Relaxed structures from a DFT study of Mg at the coincidence interface of Mo(110) with O-terminated α-quartz SiO2(0001)

They can include metastable forms and reference structures, such as a clean host or a free molecule. Learned potentials proposed many of the starting structures, and made any amorphous part.

A periodic cell (MgMo101O72Si30), relaxed in r2SCAN with the first 35 atoms held:
204
Lattice="-5.4572 7.7176 0 -11.8239 -5.1451 0 0.0711 -0.8247 23.7967" pbc="T T T"
Mo -11.497 -1.322 0.016
Mo -6.066 6.372 0.036
Mo -10.755 -3.882 0.142
Mo -14.227 -1.244 0.085
Mo -3.311 -1.147 0.101
Mo -9.755 1.146 0.109
Mo -10.728 4.047 0.104
Mo -8.928 -1.288 0.152
Mo -15.163 1.236 0.177
Mo -4.249 1.394 0.173
Mo -5.194 3.97 0.153
Si -12.531 -2.792 21.05
Si -7.523 -2.19 21.165
Si -2.848 -1.933 21.163
Si -14.877 1.474 21.179
Si -10.098 1.715 21.177
Si -5.642 1.717 21.191
O -11.284 -2.181 21.86
O -13.486 1.748 22.001
O -7.02 1.66 22.048
O -8.462 -3.113 22.134
O -4.182 -2.129 22.053
O -1.855 1.932 22.136
O -6.837 -1.115 22.19
O -10.925 0.724 22.181
O -9.459 2.805 22.216
O -1.784 -1.354 22.317
O -4.506 1.902 22.337
O -16.039 1.476 22.351
Mo -13.236 3.101 23.634
Mo -7.103 0.399 23.694
Mo -1.542 0.508 23.728
Mo -12.432 0.595 23.664
Mo -7.851 2.904 23.659
Mo -5.852 -2.061 23.792
Mo -11.581 2.625 2.142
Mo -11.576 -5.1 2.207
Mo -9.719 -2.562 2.225
Mo -7.015 -2.506 2.248
Mo -13.316 0.019 2.228
Mo -10.66 0.049 2.243
Mo -7.886 -0.001 2.245
Mo -5.199 0.042 2.206
Mo -14.242 2.591 2.197
Mo -8.789 2.597 2.154
Mo -6.114 2.621 2.203
Mo -3.333 2.599 2.222
Mo -9.709 5.163 2.211
Mo -7.013 5.186 2.206
Mo -12.462 -2.536 2.252
Mo -2.421 0.034 2.278
Mo -4.247 5.18 2.261
Mo -6.071 -1.263 4.445
Mo -9.733 1.329 4.434
Mo -6.998 1.322 4.445
Mo -13.344 3.892 4.448
Mo -10.613 3.887 4.429
Mo -7.905 3.889 4.44
Mo -10.618 -3.83 4.468
Mo -11.532 -1.269 4.478
Mo -14.257 -1.243 4.473
Mo -8.825 -1.235 4.462
Mo -3.359 -1.245 4.453
Mo -15.17 1.326 4.455
Mo -12.437 1.328 4.458
Mo -4.262 1.322 4.465
Mo -1.532 1.324 4.459
Mo -5.171 3.885 4.456
Mo -6.072 6.452 4.468
Mo -11.527 -5.086 6.676
Mo -12.43 -2.525 6.69
Mo -9.71 -2.536 6.693
Mo -6.986 -2.533 6.662
Mo -13.341 0.027 6.681
Mo -10.628 0.044 6.698
Mo -7.898 0.035 6.662
Mo -5.165 0.049 6.666
Mo -2.417 0.042 6.681
Mo -14.259 2.613 6.683
Mo -11.534 2.612 6.683
Mo -8.806 2.62 6.675
Mo -6.079 2.616 6.667
Mo -3.337 2.615 6.684
Mo -9.712 5.179 6.673
Mo -6.98 5.189 6.668
Mo -4.244 5.179 6.686
Mo -10.602 -3.796 8.92
Mo -14.257 -1.255 8.932
Mo -6.068 -1.262 8.88
Mo -8.841 -1.219 8.907
Mo -3.347 -1.244 8.889
Mo -15.156 1.327 8.885
Mo -12.43 1.336 8.886
Mo -9.704 1.337 8.922
Mo -4.204 1.309 8.863
Mo -7.004 1.353 8.893
Mo -13.352 3.888 8.932
Mo -10.604 3.903 8.93
Mo -7.897 3.902 8.923
Mo -5.153 3.921 8.913
Mo -6.066 6.475 8.857
Mo -11.544 -1.238 9.014
Mo -1.504 1.341 8.99
Mo -5.173 0.066 10.918
Mo -7.01 5.348 10.948
Mo -11.44 -5.123 11.014
Mo -7.866 0.004 10.979
Mo -13.388 0.11 11.043
Mo -11.498 2.518 10.973
Mo -5.96 2.455 11.039
Mo -7.092 -2.404 11.094
Mo -2.219 0.117 11.149
Mo -14.221 2.604 11.124
Mo -9.637 5.119 11.133
Mo -4.269 5.217 11.104
Mo -9.553 -2.458 11.225
Mo -10.76 0.017 11.202
Mo -3.515 2.554 11.181
Mo -8.794 2.791 11.224
O -10.174 -4.101 12.508
O -14.694 -0.946 12.486
O -8.904 0.801 12.639
O -4.328 -0.852 12.71
O -12.748 2.704 12.725
O -7.194 2.875 12.716
O -5.778 5.092 12.665
O -0.63 0.169 12.825
O -2.971 1.381 12.839
O -10.168 -1.409 12.929
O -12.418 -0.002 12.871
O -6.146 -2.697 13.067
Mg -6.247 -0.762 13.468
Si -6.463 4.001 13.633
Si -11.163 -4.663 13.746
Si -13.582 -0.743 13.711
Si -3.648 0.235 13.717
Si -9.345 -0.294 13.755
Si -12.092 3.671 13.827
O -13.086 -2.138 14.313
O -15.782 1.802 14.31
O -7.993 -0.957 14.509
O -5.315 3.252 14.503
O -5.025 0.645 14.576
O -10.862 2.948 14.605
O -7.494 4.682 14.666
O -2.64 -0.449 14.754
O -7.749 -3.58 14.938
O -10.178 0.39 14.942
O -14.199 -0.025 15.015
O -11.472 -3.859 15.119
Si -5.426 1.978 15.468
Si -15.233 1.049 15.617
Si -8.048 5.876 15.575
Si -12.514 -2.753 15.676
Si -7.883 -2.155 15.675
Si -10.561 1.776 15.677
O -4.077 -2.266 16.019
O -6.916 1.705 15.985
O -4.667 5.523 16.385
O -6.547 -1.807 16.486
O -11.871 1.502 16.544
O -9.17 -2.094 16.577
O -11.728 -1.711 16.636
O -1.883 1.813 16.602
O -14.438 1.953 16.702
O -9.357 2.203 16.661
O -4.452 2.201 16.698
O -7.16 6.159 16.877
Si -5.121 -2.01 17.216
Si -7.899 1.89 17.261
Si -5.688 6.054 17.522
Si -10.42 -1.865 17.566
Si -13.073 1.808 17.559
Si -3.097 2.309 17.552
O -4.76 -0.636 17.967
O -11.561 -5.387 18.055
O -14.761 -1.326 18.087
O -7.839 0.516 18.114
O -7.45 3.132 18.182
O -10.551 4.47 18.244
O -12.802 3.198 18.348
O -10.185 -0.53 18.441
O -10.473 -3.117 18.553
O -13.13 0.607 18.625
O -3.263 1.35 18.826
O -5.776 5.063 18.777
Si -10.971 -4.473 19.237
Si -8.809 -0.167 19.226
Si -13.947 -0.608 19.291
Si -4.11 0.057 19.27
Si -11.535 3.658 19.251
Si -6.684 3.89 19.389
O -12.987 -1.711 19.94
O -8.225 -1.515 19.872
O -10.873 2.356 19.912
O -3.025 -0.895 19.961
O -15.192 2.567 20.03
O -5.646 2.934 20.145
O -12.154 -4.165 20.278
O -5.306 0.406 20.297
O -14.887 0.02 20.448
O -8.964 0.857 20.434
O -6.401 -3.11 20.487
O -7.748 4.434 20.471

A periodic cell (MgMo101O72Si30), relaxed in r2SCAN with the first 35 atoms held:
204
Lattice="-5.4572 7.7176 0 -11.8239 -5.1451 0 0.0711 -0.8247 23.7967" pbc="T T T"
Mo -11.497 -1.322 0.016
Mo -6.066 6.372 0.036
Mo -10.755 -3.882 0.142
Mo -14.227 -1.244 0.085
Mo -3.311 -1.147 0.101
Mo -9.755 1.146 0.109
Mo -10.728 4.047 0.104
Mo -8.928 -1.288 0.152
Mo -15.163 1.236 0.177
Mo -4.249 1.394 0.173
Mo -5.194 3.97 0.153
Si -12.531 -2.792 21.05
Si -7.523 -2.19 21.165
Si -2.848 -1.933 21.163
Si -14.877 1.474 21.179
Si -10.098 1.715 21.177
Si -5.642 1.717 21.191
O -11.284 -2.181 21.86
O -13.486 1.748 22.001
O -7.02 1.66 22.048
O -8.462 -3.113 22.134
O -4.182 -2.129 22.053
O -1.855 1.932 22.136
O -6.837 -1.115 22.19
O -10.925 0.724 22.181
O -9.459 2.805 22.216
O -1.784 -1.354 22.317
O -4.506 1.902 22.337
O -16.039 1.476 22.351
Mo -13.236 3.101 23.634
Mo -7.103 0.399 23.694
Mo -1.542 0.508 23.728
Mo -12.432 0.595 23.664
Mo -7.851 2.904 23.659
Mo -5.852 -2.061 23.792
Mo -11.589 2.617 2.14
Mo -11.584 -5.107 2.206
Mo -9.726 -2.569 2.224
Mo -7.023 -2.514 2.247
Mo -13.324 0.012 2.226
Mo -10.669 0.042 2.241
Mo -7.892 -0.008 2.246
Mo -5.206 0.035 2.205
Mo -14.251 2.584 2.199
Mo -8.797 2.59 2.154
Mo -6.122 2.614 2.202
Mo -3.341 2.592 2.223
Mo -9.717 5.155 2.213
Mo -7.021 5.178 2.206
Mo -12.471 -2.545 2.252
Mo -2.43 0.026 2.28
Mo -4.255 5.173 2.261
Mo -6.085 -1.278 4.447
Mo -9.746 1.315 4.433
Mo -7.012 1.307 4.446
Mo -13.359 3.878 4.447
Mo -10.628 3.874 4.429
Mo -7.92 3.875 4.442
Mo -10.636 -3.844 4.466
Mo -14.274 -1.257 4.474
Mo -11.548 -1.283 4.473
Mo -8.839 -1.25 4.459
Mo -3.374 -1.259 4.456
Mo -15.187 1.313 4.454
Mo -12.453 1.314 4.456
Mo -4.277 1.306 4.468
Mo -1.548 1.31 4.461
Mo -5.188 3.87 4.457
Mo -6.091 6.439 4.471
Mo -11.555 -5.11 6.678
Mo -12.462 -2.553 6.688
Mo -9.736 -2.562 6.688
Mo -7.005 -2.558 6.667
Mo -13.369 0.003 6.676
Mo -10.656 0.018 6.688
Mo -7.917 0.009 6.66
Mo -5.188 0.024 6.672
Mo -2.446 0.017 6.689
Mo -14.284 2.592 6.679
Mo -11.559 2.59 6.678
Mo -8.832 2.595 6.672
Mo -6.101 2.594 6.672
Mo -3.365 2.589 6.685
Mo -9.735 5.154 6.679
Mo -7.006 5.167 6.672
Mo -4.271 5.16 6.686
Mo -10.636 -3.826 8.919
Mo -14.293 -1.284 8.924
Mo -8.876 -1.259 8.879
Mo -6.087 -1.296 8.899
Mo -3.377 -1.277 8.904
Mo -15.192 1.312 8.885
Mo -12.463 1.303 8.871
Mo -9.728 1.297 8.905
Mo -7.026 1.325 8.884
Mo -4.233 1.274 8.886
Mo -13.381 3.863 8.938
Mo -10.634 3.864 8.939
Mo -7.937 3.875 8.933
Mo -5.179 3.896 8.909
Mo -6.096 6.448 8.863
Mo -11.573 -1.275 9.005
Mo -1.534 1.31 8.991
Mo -7.938 -0.027 10.93
Mo -5.214 0.039 10.944
Mo -11.52 2.436 10.949
Mo -7.031 5.279 10.927
Mo -11.518 -5.152 11.018
Mo -13.453 0.078 11.037
Mo -7.136 -2.396 11.098
Mo -2.302 0.043 11.15
Mo -5.976 2.443 11.05
Mo -14.247 2.578 11.125
Mo -4.284 5.189 11.095
Mo -9.582 -2.497 11.219
Mo -10.833 -0.047 11.179
Mo -3.535 2.526 11.187
Mo -8.805 2.746 11.238
Mo -9.751 4.962 11.255
O -10.218 -4.139 12.499
O -14.717 -0.966 12.507
O -4.122 -0.832 12.547
O -5.787 5.022 12.635
O -12.731 2.706 12.698
O -5.889 -2.803 12.794
O -12.429 -0.051 12.838
O -8.795 0.78 12.763
O -2.944 1.41 12.837
O -10.185 -1.43 12.931
O -0.658 0.074 12.862
O -7.067 2.718 12.952
Mg -6.872 0.737 13.471
Si -11.18 -4.718 13.746
Si -13.584 -0.768 13.714
Si -3.69 0.256 13.668
Si -11.949 3.705 13.701
Si -6.416 4.018 13.707
Si -9.406 -0.332 13.791
O -13.093 -2.157 14.336
O -15.783 1.756 14.308
O -7.981 -0.814 14.535
O -5.052 0.82 14.463
O -10.779 2.935 14.532
O -7.502 4.756 14.629
O -5.238 3.427 14.666
O -7.552 -3.417 14.787
O -2.774 -0.396 14.81
O -10.283 0.361 14.938
O -14.15 -0.014 15.023
O -11.466 -3.896 15.111
Si -5.325 2.072 15.514
Si -7.77 -2.06 15.614
Si -15.196 1.05 15.623
Si -10.549 1.79 15.647
Si -8.062 5.914 15.583
Si -12.474 -2.77 15.681
O -6.849 1.74 15.944
O -4.037 -2.324 16.086
O -4.599 5.525 16.438
O -9.094 -2.16 16.488
O -6.513 -1.726 16.541
O -11.648 -1.727 16.598
O -11.835 1.616 16.563
O -9.293 2.171 16.587
O -1.805 1.803 16.66
O -14.402 2 16.67
O -4.373 2.138 16.757
O -7.104 6.207 16.833
Si -5.092 -1.99 17.249
Si -7.85 1.911 17.233
Si -10.32 -1.888 17.5
Si -5.657 6.079 17.526
Si -13.06 1.857 17.563
Si -3.015 2.302 17.604
O -11.526 -5.361 18.048
O -4.685 -0.612 17.973
O -14.719 -1.317 18.084
O -7.765 0.564 18.121
O -7.417 3.175 18.13
O -10.085 -0.533 18.348
O -10.553 4.491 18.28
O -12.819 3.231 18.384
O -10.404 -3.105 18.533
O -13.111 0.629 18.602
O -5.783 5.099 18.79
O -3.208 1.376 18.896
Si -10.936 -4.445 19.227
Si -8.758 -0.152 19.201
Si -13.916 -0.584 19.288
Si -4.073 0.077 19.292
Si -11.536 3.669 19.274
Si -6.681 3.907 19.379
O -8.181 -1.5 19.856
O -10.876 2.354 19.912
O -12.967 -1.685 19.952
O -2.995 -0.883 19.975
O -15.181 2.58 20.04
O -5.661 2.93 20.133
O -12.137 -4.14 20.25
O -5.29 0.409 20.3
O -14.878 0.032 20.431
O -8.973 0.855 20.415
O -6.391 -3.121 20.526
O -7.761 4.432 20.456

A periodic cell (MgMo101O72Si30), relaxed in r2SCAN with the first 35 atoms held:
204
Lattice="-5.4572 7.7176 0 -11.8239 -5.1451 0 0.0711 -0.8247 23.7967" pbc="T T T"
Mo -11.497 -1.322 0.016
Mo -6.066 6.372 0.036
Mo -10.755 -3.882 0.142
Mo -14.227 -1.244 0.085
Mo -3.311 -1.147 0.101
Mo -9.755 1.146 0.109
Mo -10.728 4.047 0.104
Mo -8.928 -1.288 0.152
Mo -15.163 1.236 0.177
Mo -4.249 1.394 0.173
Mo -5.194 3.97 0.153
Si -12.531 -2.792 21.05
Si -7.523 -2.19 21.165
Si -2.848 -1.933 21.163
Si -14.877 1.474 21.179
Si -10.098 1.715 21.177
Si -5.642 1.717 21.191
O -11.284 -2.181 21.86
O -13.486 1.748 22.001
O -7.02 1.66 22.048
O -8.462 -3.113 22.134
O -4.182 -2.129 22.053
O -1.855 1.932 22.136
O -6.837 -1.115 22.19
O -10.925 0.724 22.181
O -9.459 2.805 22.216
O -1.784 -1.354 22.317
O -4.506 1.902 22.337
O -16.039 1.476 22.351
Mo -13.236 3.101 23.634
Mo -7.103 0.399 23.694
Mo -1.542 0.508 23.728
Mo -12.432 0.595 23.664
Mo -7.851 2.904 23.659
Mo -5.852 -2.061 23.792
Mo -11.599 2.608 2.143
Mo -11.588 -5.117 2.211
Mo -9.736 -2.577 2.23
Mo -13.33 0.003 2.235
Mo -10.68 0.033 2.246
Mo -7.905 -0.017 2.249
Mo -5.215 0.027 2.203
Mo -14.26 2.575 2.205
Mo -8.81 2.58 2.154
Mo -6.132 2.606 2.201
Mo -3.345 2.585 2.224
Mo -9.726 5.149 2.215
Mo -7.028 5.17 2.206
Mo -12.476 -2.554 2.259
Mo -7.035 -2.525 2.251
Mo -2.434 0.018 2.281
Mo -4.259 5.165 2.265
Mo -6.11 -1.293 4.444
Mo -3.391 -1.276 4.448
Mo -9.768 1.297 4.441
Mo -7.034 1.29 4.439
Mo -10.65 3.856 4.435
Mo -7.935 3.859 4.439
Mo -10.651 -3.861 4.485
Mo -14.283 -1.277 4.489
Mo -11.563 -1.3 4.49
Mo -8.863 -1.271 4.47
Mo -15.199 1.295 4.471
Mo -12.473 1.296 4.473
Mo -4.291 1.291 4.463
Mo -1.556 1.292 4.467
Mo -13.38 3.862 4.464
Mo -5.201 3.851 4.453
Mo -6.1 6.421 4.473
Mo -11.567 -5.137 6.7
Mo -12.475 -2.584 6.734
Mo -9.764 -2.586 6.726
Mo -7.043 -2.59 6.673
Mo -13.389 -0.031 6.707
Mo -10.683 -0.009 6.714
Mo -7.951 -0.016 6.669
Mo -5.22 -0.005 6.654
Mo -2.464 -0.009 6.679
Mo -14.317 2.564 6.715
Mo -11.593 2.557 6.697
Mo -8.863 2.566 6.666
Mo -6.128 2.568 6.656
Mo -3.385 2.563 6.685
Mo -9.772 5.125 6.662
Mo -7.031 5.138 6.658
Mo -4.288 5.129 6.698
Mo -8.905 -1.28 8.925
Mo -6.126 -1.325 8.884
Mo -3.422 -1.329 8.864
Mo -4.297 1.249 8.853
Mo -15.197 1.25 8.925
Mo -12.511 1.27 8.911
Mo -9.765 1.264 8.921
Mo -7.07 1.29 8.869
Mo -10.667 3.837 8.928
Mo -5.218 3.848 8.905
Mo -7.971 3.85 8.91
Mo -6.11 6.395 8.862
Mo -10.657 -3.879 9.029
Mo -14.327 -1.33 8.971
Mo -1.574 1.27 8.971
Mo -13.418 3.834 8.98
Mo -11.604 -1.315 9.08
Mo -5.297 0.016 10.941
Mo -11.546 2.448 10.944
Mo -11.548 -5.32 10.956
Mo -2.502 -0.148 10.965
Mo -7.9 -0.028 10.968
Mo -6.037 2.421 11.029
Mo -7.036 5.239 10.954
Mo -7.118 -2.416 11.108
Mo -13.439 0.074 11.099
Mo -10.845 -0.047 11.229
Mo -3.636 2.512 11.166
Mo -8.863 2.725 11.236
Mo -4.308 5.123 11.167
Mo -9.542 -2.554 11.332
Mo -14.25 2.619 11.292
Mo -9.801 4.948 11.274
Mg -12.778 -2.952 12.217
O -4.098 -0.801 12.469
O -14.691 -1.039 12.588
O -8.944 0.798 12.578
O -12.626 2.74 12.719
O -7.221 2.919 12.688
O -5.842 5.151 12.74
O -5.847 -2.775 12.819
O -2.77 1.323 12.754
O -11.981 -4.615 12.862
O -10.258 -1.337 12.893
O -9.554 -3.89 12.961
O -12.524 0.139 12.999
Si -9.319 -0.29 13.743
Si -3.555 0.193 13.654
Si -6.467 3.985 13.67
Si -13.612 -0.708 13.811
Si -11.853 3.719 13.755
Si -10.721 -4.556 13.873
O -12.9 -2.142 14.206
O -8.024 -0.976 14.429
O -15.607 1.749 14.388
O -10.647 2.945 14.521
O -5.272 3.23 14.452
O -2.504 -0.593 14.582
O -4.754 0.707 14.591
O -7.487 4.552 14.779
O -7.408 -3.479 14.908
O -10.163 0.392 14.927
O -11.283 -3.837 15.227
O -14.246 -0.229 15.199
Si -5.314 1.961 15.441
Si -7.763 -2.07 15.603
Si -8.034 5.839 15.564
Si -12.386 -2.744 15.663
Si -15.203 0.968 15.733
Si -10.462 1.8 15.651
O -4.085 -2.219 15.998
O -6.798 1.662 15.982
O -4.7 5.524 16.436
O -9.083 -2.21 16.497
O -11.806 1.612 16.5
O -1.838 1.878 16.505
O -11.644 -1.668 16.606
O -6.552 -1.645 16.568
O -9.255 2.174 16.651
O -4.404 2.303 16.708
O -14.385 1.879 16.782
O -7.18 6.203 16.88
Si -5.108 -1.924 17.208
Si -7.784 1.898 17.243
Si -10.299 -1.878 17.495
Si -3.027 2.362 17.515
Si -12.976 1.822 17.577
Si -5.722 6.098 17.552
O -4.657 -0.571 17.949
O -11.558 -5.338 18.038
O -14.659 -1.275 18.052
O -7.368 3.183 18.13
O -7.721 0.583 18.186
O -10.54 4.552 18.249
O -10.051 -0.52 18.332
O -12.76 3.217 18.366
O -10.436 -3.087 18.538
O -12.981 0.612 18.644
O -3.163 1.393 18.795
O -5.798 5.146 18.84
Si -10.945 -4.44 19.225
Si -8.74 -0.149 19.211
Si -13.868 -0.573 19.279
Si -4.031 0.113 19.259
Si -11.492 3.703 19.252
Si -6.676 3.918 19.391
O -8.191 -1.512 19.862
O -10.815 2.395 19.898
O -12.961 -1.697 19.954
O -2.984 -0.852 19.991
O -15.188 2.579 20.036
O -5.654 2.963 20.172
O -12.134 -4.149 20.268
O -5.252 0.444 20.272
O -14.848 0.044 20.411
O -6.387 -3.115 20.519
O -8.981 0.822 20.452
O -7.781 4.43 20.455

A periodic cell (MgMo100O72Si30), relaxed in r2SCAN with the first 35 atoms held:
203
Lattice="-5.4572 7.7176 0 -11.8239 -5.1451 0 0.0711 -0.8247 23.7967" pbc="T T T"
Mo -11.497 -1.322 0.016
Mo -6.066 6.372 0.036
Mo -10.755 -3.882 0.142
Mo -14.227 -1.244 0.085
Mo -3.311 -1.147 0.101
Mo -9.755 1.146 0.109
Mo -10.728 4.047 0.104
Mo -8.928 -1.288 0.152
Mo -15.163 1.236 0.177
Mo -4.249 1.394 0.173
Mo -5.194 3.97 0.153
Si -12.531 -2.792 21.05
Si -7.523 -2.19 21.165
Si -2.848 -1.933 21.163
Si -14.877 1.474 21.179
Si -10.098 1.715 21.177
Si -5.642 1.717 21.191
O -11.284 -2.181 21.86
O -13.486 1.748 22.001
O -7.02 1.66 22.048
O -8.462 -3.113 22.134
O -4.182 -2.129 22.053
O -1.855 1.932 22.136
O -6.837 -1.115 22.19
O -10.925 0.724 22.181
O -9.459 2.805 22.216
O -1.784 -1.354 22.317
O -4.506 1.902 22.337
O -16.039 1.476 22.351
Mo -13.236 3.101 23.634
Mo -7.103 0.399 23.694
Mo -1.542 0.508 23.728
Mo -12.432 0.595 23.664
Mo -7.851 2.904 23.659
Mo -5.852 -2.061 23.792
Mo -11.586 2.621 2.143
Mo -11.583 -5.106 2.211
Mo -9.725 -2.566 2.223
Mo -7.02 -2.509 2.25
Mo -13.323 0.015 2.229
Mo -10.666 0.045 2.242
Mo -7.889 -0.002 2.248
Mo -5.202 0.038 2.21
Mo -14.248 2.588 2.197
Mo -8.793 2.593 2.157
Mo -6.119 2.618 2.207
Mo -3.339 2.595 2.227
Mo -9.715 5.159 2.216
Mo -7.018 5.183 2.212
Mo -12.47 -2.542 2.256
Mo -2.431 0.03 2.284
Mo -4.252 5.176 2.263
Mo -6.081 -1.271 4.447
Mo -9.743 1.324 4.436
Mo -13.357 3.887 4.449
Mo -10.62 3.883 4.432
Mo -10.631 -3.836 4.468
Mo -14.271 -1.252 4.483
Mo -11.547 -1.274 4.477
Mo -3.368 -1.252 4.468
Mo -8.834 -1.238 4.465
Mo -15.183 1.317 4.461
Mo -12.448 1.323 4.455
Mo -7.005 1.312 4.453
Mo -4.274 1.316 4.482
Mo -1.546 1.316 4.466
Mo -7.913 3.882 4.452
Mo -5.185 3.874 4.465
Mo -6.089 6.447 4.474
Mo -11.551 -5.1 6.678
Mo -12.445 -2.546 6.697
Mo -9.732 -2.548 6.687
Mo -7 -2.544 6.664
Mo -13.364 0.006 6.684
Mo -10.65 0.031 6.692
Mo -7.913 0.022 6.659
Mo -5.179 0.044 6.692
Mo -2.441 0.03 6.698
Mo -14.282 2.6 6.68
Mo -11.555 2.602 6.681
Mo -8.821 2.607 6.675
Mo -6.087 2.611 6.697
Mo -3.36 2.6 6.706
Mo -9.734 5.174 6.687
Mo -6.988 5.171 6.696
Mo -4.27 5.169 6.687
Mo -10.618 -3.819 8.92
Mo -6.079 -1.266 8.915
Mo -3.376 -1.257 8.905
Mo -14.26 -1.237 8.908
Mo -8.874 -1.235 8.895
Mo -15.183 1.332 8.877
Mo -12.451 1.327 8.87
Mo -9.739 1.315 8.914
Mo -7.031 1.339 8.897
Mo -4.204 1.304 8.948
Mo -13.377 3.889 8.936
Mo -10.623 3.883 8.938
Mo -7.938 3.912 8.941
Mo -6.087 6.453 8.862
Mo -11.573 -1.269 9.026
Mo -1.526 1.306 9.002
Mo -5.142 3.875 8.998
Mo -7.924 -0.008 10.948
Mo -11.552 2.487 10.938
Mo -11.471 -5.143 11.044
Mo -13.433 0.099 11.044
Mo -5.242 0.079 10.98
Mo -6.148 2.385 10.989
Mo -7.035 5.315 10.963
Mo -7.134 -2.385 11.087
Mo -2.256 -0.036 11.145
Mo -14.224 2.61 11.127
Mo -4.302 5.316 11.14
Mo -9.584 -2.485 11.23
Mo -10.805 -0.015 11.214
Mo -8.854 2.728 11.256
Mo -9.79 4.963 11.258
Mg -3.208 2.625 11.418
O -10.193 -4.113 12.517
O -14.693 -0.874 12.53
O -4.162 -0.898 12.492
O -8.978 0.798 12.563
O -5.792 4.954 12.628
O -12.742 2.691 12.709
O -7.261 2.81 12.73
O -5.928 -2.822 12.78
O -12.401 0.004 12.839
O -0.625 0.103 12.849
O -3.02 1.278 12.774
O -10.179 -1.393 12.887
Si -13.552 -0.71 13.729
Si -9.328 -0.29 13.742
Si -3.682 0.128 13.682
Si -11.971 3.696 13.723
Si -6.468 3.89 13.651
Si -11.162 -4.7 13.764
O -13.064 -2.127 14.29
O -15.752 1.777 14.309
O -5.272 3.144 14.431
O -8.022 -0.903 14.474
O -10.773 2.955 14.531
O -2.613 -0.602 14.636
O -4.904 0.585 14.636
O -7.449 4.57 14.722
O -7.582 -3.461 14.805
O -10.229 0.401 14.882
O -11.491 -3.894 15.121
O -14.122 0.006 15.051
Si -5.369 1.895 15.451
Si -7.801 -2.066 15.588
Si -15.194 1.057 15.635
Si -10.531 1.795 15.636
Si -8.029 5.806 15.566
Si -12.506 -2.754 15.662
O -6.87 1.688 15.981
O -4.043 -2.325 16.052
O -4.622 5.518 16.397
O -9.104 -2.174 16.508
O -6.534 -1.762 16.523
O -11.848 1.591 16.517
O -11.676 -1.733 16.6
O -1.886 1.83 16.581
O -9.317 2.174 16.625
O -14.418 1.992 16.704
O -4.458 2.25 16.713
O -7.124 6.166 16.842
Si -5.106 -1.994 17.212
Si -7.857 1.887 17.239
Si -10.339 -1.9 17.497
Si -3.094 2.327 17.543
Si -5.668 6.051 17.514
Si -13.044 1.843 17.552
O -4.705 -0.623 17.957
O -11.544 -5.39 18.054
O -14.728 -1.311 18.079
O -7.792 0.542 18.14
O -7.446 3.145 18.165
O -10.545 4.5 18.269
O -10.118 -0.553 18.366
O -12.797 3.214 18.375
O -10.437 -3.122 18.526
O -13.095 0.617 18.599
O -3.242 1.374 18.829
O -5.773 5.069 18.776
Si -10.953 -4.462 19.223
Si -8.784 -0.169 19.207
Si -13.916 -0.59 19.277
Si -4.086 0.075 19.266
Si -11.523 3.676 19.261
Si -6.685 3.893 19.376
O -8.208 -1.516 19.869
O -10.862 2.367 19.916
O -12.974 -1.69 19.957
O -3.009 -0.87 19.983
O -15.19 2.58 20.044
O -5.657 2.942 20.155
O -12.142 -4.15 20.263
O -5.291 0.414 20.294
O -14.868 0.033 20.432
O -8.984 0.83 20.436
O -6.393 -3.119 20.521
O -7.751 4.439 20.463
